Relaxed structures: amorphous Fe64B23Mo13

A learned potential made each cell by melting and quenching, and DFT then relaxed it at 0 K.

A cell of the glass, with its volume free (B22Fe62Mo13), relaxed in r2SCAN:
97
Lattice="10.1973 0 0 0 10.1973 0 0 0 10.1973" pbc="T T T"
Fe 5.077 8.301 0.209
B 6.42 10.008 0.273
Fe 9.188 6.997 0.436
Fe 3.126 2.363 0.492
Fe 8.62 9.568 0.481
B 0.176 5.283 0.562
Fe 0.961 8.567 0.615
Mo 5.865 4.303 0.964
Fe 8.597 4.28 1.044
Mo 7.583 1.825 1.171
B 3.063 8.315 1.267
Fe 4.539 0.037 1.369
Fe 0.573 0.896 1.382
Fe 1.741 6.244 1.377
Mo 6.857 7.13 1.351
Fe 4.18 6.532 1.492
Fe 0.852 3.555 1.81
B 2.302 9.637 2.163
B 8.905 0.171 2.343
Fe 5.319 2.133 2.286
Mo 3.48 4.249 2.267
Fe 9.349 8.399 2.437
Fe 6.768 9.81 2.443
B 7.593 5.484 2.575
Fe 9.748 5.923 2.683
Mo 2.859 1.51 2.866
Fe 4.587 8.324 2.958
Fe 7.278 3.58 3.192
B 1.512 5.209 3.198
Fe 8.976 1.905 3.257
Mo 1.793 7.699 3.344
Fe 5.679 5.459 3.436
B 4.883 0.425 3.545
B 0.796 2.018 3.464
Fe 0.623 10.108 3.714
Mo 7.387 7.517 3.814
Fe 9.971 3.842 4.103
Fe 3.374 5.968 4.14
Fe 6.579 1.476 4.245
Fe 2.119 3.478 4.218
Fe 4.594 3.271 4.335
Fe 3.202 9.678 4.363
B 5.128 7.167 4.508
Fe 8.445 9.895 4.458
Fe 5.902 9.255 4.808
Mo 8.309 5.484 4.851
Fe 9.948 7.852 4.855
B 6.414 4.239 5.001
Fe 0.982 5.584 5.183
B 1.54 9.155 5.415
Fe 2.091 1.366 5.51
Fe 9.915 1.736 5.482
Fe 7.896 2.886 5.652
Fe 5.026 5.546 5.914
B 6.048 7.422 5.921
B 1.087 3.426 5.959
Mo 4.606 0.81 6.087
B 2.81 5.978 6.077
Fe 3.895 8.061 6.199
Fe 5.653 3.026 6.427
Fe 3.209 3.772 6.397
Fe 7.887 8.138 6.446
Fe 9.983 9.784 6.642
Mo 7.205 0.612 6.67
Fe 1.557 7.583 6.83
Fe 9.603 6.45 6.897
B 5.862 8.956 6.875
Fe 9.517 3.792 7.048
Fe 7.262 5.183 7.042
Fe 2.414 9.913 7.384
Fe 1.384 4.921 7.491
B 9.102 1.608 7.56
Fe 1.02 2.071 7.572
Fe 3.512 6.051 7.88
Fe 5.644 7.076 7.946
B 5.65 1.731 8.042
B 7.96 6.841 8.132
Fe 3.404 1.969 8.241
Mo 5.092 4.134 8.538
Fe 4.966 9.909 8.547
Fe 9.459 8.243 8.613
B 1.314 8.693 8.692
Mo 7.387 3.167 8.79
Fe 7.101 8.648 8.84
Fe 9.255 5.24 8.948
Fe 0.24 0.199 9.022
Fe 7.646 0.724 9.004
Fe 1.113 6.586 9.195
Fe 3.164 7.903 9.196
Fe 7.031 5.779 9.532
B 1.507 1.73 9.622
Fe 9.54 2.267 9.642
Fe 1.045 3.776 9.598
B 4.96 6.211 9.752
Mo 3.145 4.904 10.013
Fe 5.344 1.765 10.058
Fe 2.635 10.188 10.081

A cell of the glass, with its volume free (B24Fe66Mo13), relaxed in r2SCAN:
103
Lattice="10.3731 0 0 0 10.3731 0 0 0 10.3731" pbc="T T T"
Fe 1.669 0.493 0.327
Fe 9.399 7.731 0.31
B 6.276 0.606 0.584
Fe 9.815 1.353 0.819
Fe 5.197 2.498 0.756
Fe 5.482 8.88 0.791
Fe 0.734 3.34 0.941
Fe 6.92 4.217 0.902
Mo 2.232 5.257 0.891
Fe 7.35 7.004 1.053
Mo 7.968 9.609 1.226
B 8.807 3.195 1.325
Fe 3.472 7.318 1.289
B 3.413 1.407 1.537
B 3.062 3.248 1.542
Mo 9.164 5.404 1.614
B 5.386 7.043 1.793
Fe 0.682 7.119 1.919
Fe 0.164 9.553 2.017
Fe 4.511 4.941 2.088
Fe 2.665 9.445 2.219
Fe 5.252 0.442 2.362
Mo 7.758 1.517 2.378
B 6.01 2.933 2.539
B 0.765 5.068 2.491
Fe 1.636 1.483 2.57
B 6.645 8.112 2.687
B 10.02 1.021 2.978
Fe 6.545 5.9 2.988
Fe 10.042 3.114 3.118
Fe 4.091 2.614 3.182
Fe 7.753 3.846 3.298
Fe 4.671 8.39 3.308
Mo 8.836 7.773 3.411
Fe 2.124 3.898 3.473
B 1.038 8.274 3.537
B 8.93 10.122 3.518
Mo 2.44 6.482 3.555
B 5.632 4.02 3.783
Fe 3.799 0.413 4.245
Fe 10.223 5.472 4.22
B 8.176 5.75 4.238
Mo 6.833 9.837 4.281
Fe 0.681 10.065 4.401
Fe 6.234 1.991 4.509
Fe 4.273 5.183 4.716
Fe 8.954 1.592 4.803
Fe 1.462 2.038 4.922
B 4.2 7.244 4.877
Fe 6.46 7.35 4.911
Fe 2.634 8.688 4.931
B 0.375 3.767 5.066
Fe 6.539 4.907 5.378
Fe 4.025 2.72 5.54
Fe 8.692 3.952 5.469
Fe 9.116 9.185 5.635
Mo 0.651 7.255 5.72
Fe 2.034 4.793 5.848
Fe 4.719 8.835 6.101
Fe 8.473 6.515 6.211
Mo 2.684 0.375 6.523
Fe 5.407 0.654 6.472
B 0.116 2.832 6.513
B 0.836 9.359 6.483
Fe 7.723 0.632 6.58
Fe 6.451 3.005 6.645
Fe 10.246 0.801 6.724
Fe 3.446 6.592 6.654
Fe 7.125 8.656 6.949
Fe 4.441 4.356 7.14
Fe 2.224 2.659 7.275
B 7.847 4.694 7.31
Mo 10.18 4.915 7.338
Fe 6.283 6.178 7.464
Fe 8.611 2.623 7.649
Fe 2.365 8.441 7.643
B 1.457 6.433 7.673
Mo 9.948 7.896 8.056
B 4.127 10.122 8.114
B 6.804 1.679 8.154
Mo 4.516 2.103 8.34
Fe 4.978 8.01 8.338
B 4.437 5.906 8.407
Fe 2.356 4.658 8.479
Fe 0.837 10.029 8.571
Fe 8.71 0.005 8.756
B 2.668 0.726 8.796
Mo 0.459 2.271 8.836
Fe 6.549 3.855 8.902
Fe 6.191 10.261 8.976
Fe 8.146 5.896 9.192
Fe 2.879 6.75 9.28
Fe 7.313 8.124 9.274
Fe 0.39 5.898 9.67
Fe 9.19 3.872 9.772
Fe 3.35 8.972 9.798
Fe 2.697 2.565 10.044
Fe 4.321 4.39 9.952
Fe 7.682 1.933 10.064
Fe 5.553 6.374 10.118
Fe 4.259 0.531 10.345
Fe 1.242 8.294 10.331
B 10.047 9.785 10.329

A cell of the glass, with its volume free (B22Fe62Mo13), relaxed in r2SCAN:
97
Lattice="10.2055 0 0 0 10.2055 0 0 0 10.2055" pbc="T T T"
Fe 7.188 3.778 0.13
Fe 9.622 9.033 0.122
B 3.168 8.561 0.245
Fe 2.199 2.299 0.306
Fe 4.707 4.182 0.344
B 8.227 5.877 0.319
Fe 3.365 6.377 0.415
Mo 9.57 1.575 0.477
Mo 9.872 4.174 0.473
Fe 6.041 6.29 0.566
Fe 6.067 9.34 0.626
B 7.141 1.554 0.686
B 1.331 6.062 0.758
Fe 1.474 8.12 1.131
Fe 7.855 7.804 1.256
Fe 3.473 0.066 1.397
B 6.037 2.687 1.463
Fe 2.348 4.406 1.523
Fe 1.172 0.42 1.901
Fe 4.409 8.031 1.921
Fe 7.966 0.085 1.97
Fe 3.968 2.628 1.952
Mo 9.877 6.361 2.146
Fe 8.081 2.61 2.222
Fe 7.483 5.189 2.218
Fe 5.64 0.879 2.614
Fe 0.932 2.703 2.624
Fe 4.778 5.555 2.59
B 6.262 7.045 2.6
B 9.417 4.177 2.813
Fe 2.488 6.479 2.821
Mo 9.807 8.94 2.936
B 9.502 1.109 2.997
B 7.942 7.116 3.177
Fe 5.881 3.512 3.308
Fe 2.272 8.798 3.297
B 4.366 9.588 3.436
Fe 6.677 8.947 3.496
Fe 3.274 1.189 3.669
Fe 3.204 3.879 3.748
B 7.819 3.826 3.875
B 0.825 7.204 4.025
Fe 1.054 4.884 4.078
Fe 0.934 0.63 4.373
Fe 9.517 2.768 4.399
Fe 8.97 5.412 4.402
Fe 4.651 7.69 4.37
Mo 7.225 1.622 4.477
B 3.571 5.705 4.548
B 5.081 4.837 4.57
Fe 6.719 6.223 4.571
Fe 8.937 7.7 4.843
Fe 8.802 10.057 4.981
Fe 5.275 0.164 5.283
Fe 1.658 2.678 5.28
Fe 3.044 9.489 5.289
B 0.331 6.351 5.521
Fe 2.433 6.992 5.52
B 3.2 1.249 5.745
Fe 0.76 8.651 5.687
Mo 4.521 3.063 5.766
Mo 7.214 4.026 6.05
Fe 4.932 6.04 6.165
Mo 6.875 8.365 6.179
Fe 9.8 1.493 6.406
B 6.216 1.912 6.394
Mo 10.001 4.182 6.426
Fe 2.546 4.559 6.508
Fe 8.854 6.491 6.835
B 2.743 2.361 7.007
B 6.849 6.185 7.025
Fe 4.011 8.439 7.025
Fe 7.644 0.691 7.098
Mo 1.746 0.383 7.273
Fe 4.475 1.116 7.429
Fe 0.983 6.358 7.471
Mo 9.407 8.944 7.633
B 5.606 7.223 7.707
Fe 3.46 6.209 8.036
Fe 5.919 9.536 8.184
Fe 1.019 2.687 8.32
Fe 6.334 2.743 8.257
Fe 8.794 2.758 8.387
Fe 5.626 5.102 8.436
B 9.748 0.809 8.488
B 10.145 4.705 8.531
Fe 8.084 5.048 8.546
Fe 3.62 3.292 8.564
Fe 1.949 8.061 8.745
Mo 7.474 7.567 8.93
Fe 3.58 9.98 9.096
Fe 1.878 4.912 9.31
Fe 7.752 0.221 9.445
Fe 4.742 7.822 9.419
Fe 9.993 6.689 9.569
Fe 1.344 0.11 9.717
Mo 5.089 1.506 10.051

A cell of the glass, with its volume free (B24Fe66Mo13), relaxed in r2SCAN:
103
Lattice="10.3963 0 0 0 10.3963 0 0 0 10.3963" pbc="T T T"
Fe 1.733 3.81 0.127
Fe 7.566 8.348 0.131
B 7.631 2.841 0.231
Fe 0.282 9.682 0.172
Fe 9.287 1.178 0.259
Fe 1.868 1.269 0.294
Fe 9.501 3.755 0.326
Mo 4.632 8.335 0.398
Fe 6.877 0.428 0.584
Fe 8.764 6.105 0.624
B 0.264 2.398 1.167
Fe 3.797 2.754 1.175
Fe 1.072 5.962 1.193
Fe 6.042 6.327 1.455
Mo 2.445 9.335 1.496
B 4.641 4.706 1.582
Fe 10.093 7.941 1.616
Fe 6.091 2.489 1.702
Fe 7.59 4.522 1.878
Fe 4.741 0.497 1.98
B 1.755 2.617 2.017
Fe 8.471 2.286 2.205
Fe 6.336 9.147 2.218
Mo 3.492 6.778 2.257
Fe 8.73 10.053 2.274
Fe 0.259 4.094 2.424
Fe 2.842 4.309 2.557
Fe 7.855 7.423 2.608
B 4.319 8.844 2.636
B 1.399 7.549 2.869
Fe 2.62 1.011 2.968
Fe 0.205 1.465 3.059
Fe 0.604 9.52 3.194
Fe 9.817 6.175 3.333
B 6.801 3.362 3.492
Fe 4.99 4.88 3.549
Fe 6.919 0.898 3.721
B 9.323 8.377 3.662
Fe 4.714 2.394 3.874
B 7.601 9.077 3.899
Fe 1.868 5.773 4.001
Fe 4.764 10.221 4.143
B 8.869 1.472 4.217
Mo 7.264 5.58 4.231
Mo 5.461 7.571 4.182
Fe 1.725 3.048 4.251
Mo 2.742 8.773 4.324
Mo 9.08 3.648 4.351
B 1.276 0.435 4.606
Fe 9.387 10.07 4.975
Mo 0.531 7.542 5.229
Fe 2.996 1.272 5.39
Fe 3.575 4.168 5.395
B 9.238 5.694 5.39
Fe 8.219 7.728 5.388
B 5.581 1.105 5.506
Fe 6.245 3.629 5.51
B 5.362 5.621 5.574
Fe 6.549 9.571 5.661
Fe 3.39 6.51 5.883
Mo 0.194 1.97 5.965
Fe 0.855 4.828 6.063
Mo 7.72 1.581 6.326
B 2.189 3.02 6.495
B 2.456 8.206 6.485
Fe 1.364 9.948 6.534
Mo 4.127 9.656 6.6
B 8.201 9.703 6.696
Fe 4.598 2.438 6.815
Fe 9.025 4.039 6.827
Fe 5.592 7.428 6.814
Fe 7.224 5.666 6.938
B 9.495 0.405 7.05
B 5.893 0.636 7.203
Fe 9.436 6.487 7.218
Fe 9.865 8.777 7.247
B 7.06 3.507 7.455
Fe 5.099 4.834 7.718
Fe 2.528 1.375 7.849
Fe 2.658 4.71 7.837
Fe 1.356 7.056 7.761
Fe 7.575 8.085 7.884
B 4.514 0.806 8.232
Fe 0.934 3.026 8.319
Fe 3.756 7.255 8.398
Fe 0.367 0.572 8.598
Fe 8.953 2.45 8.585
B 0.912 8.918 8.688
Fe 8.208 10.301 8.744
Fe 5.727 9.433 8.768
Mo 6.341 2.011 8.956
Mo 10.334 5.211 9.002
B 8.208 6.482 8.993
Fe 2.773 9.619 8.967
Fe 7.679 4.5 9.131
Fe 3.825 2.909 9.199
Fe 6.099 6.587 9.297
B 1.965 5.736 9.471
Fe 9.749 7.795 9.461
Fe 1.912 7.677 10.148
Fe 4.29 0.661 10.202
Fe 3.795 5.552 10.283
Fe 5.773 4.202 10.37
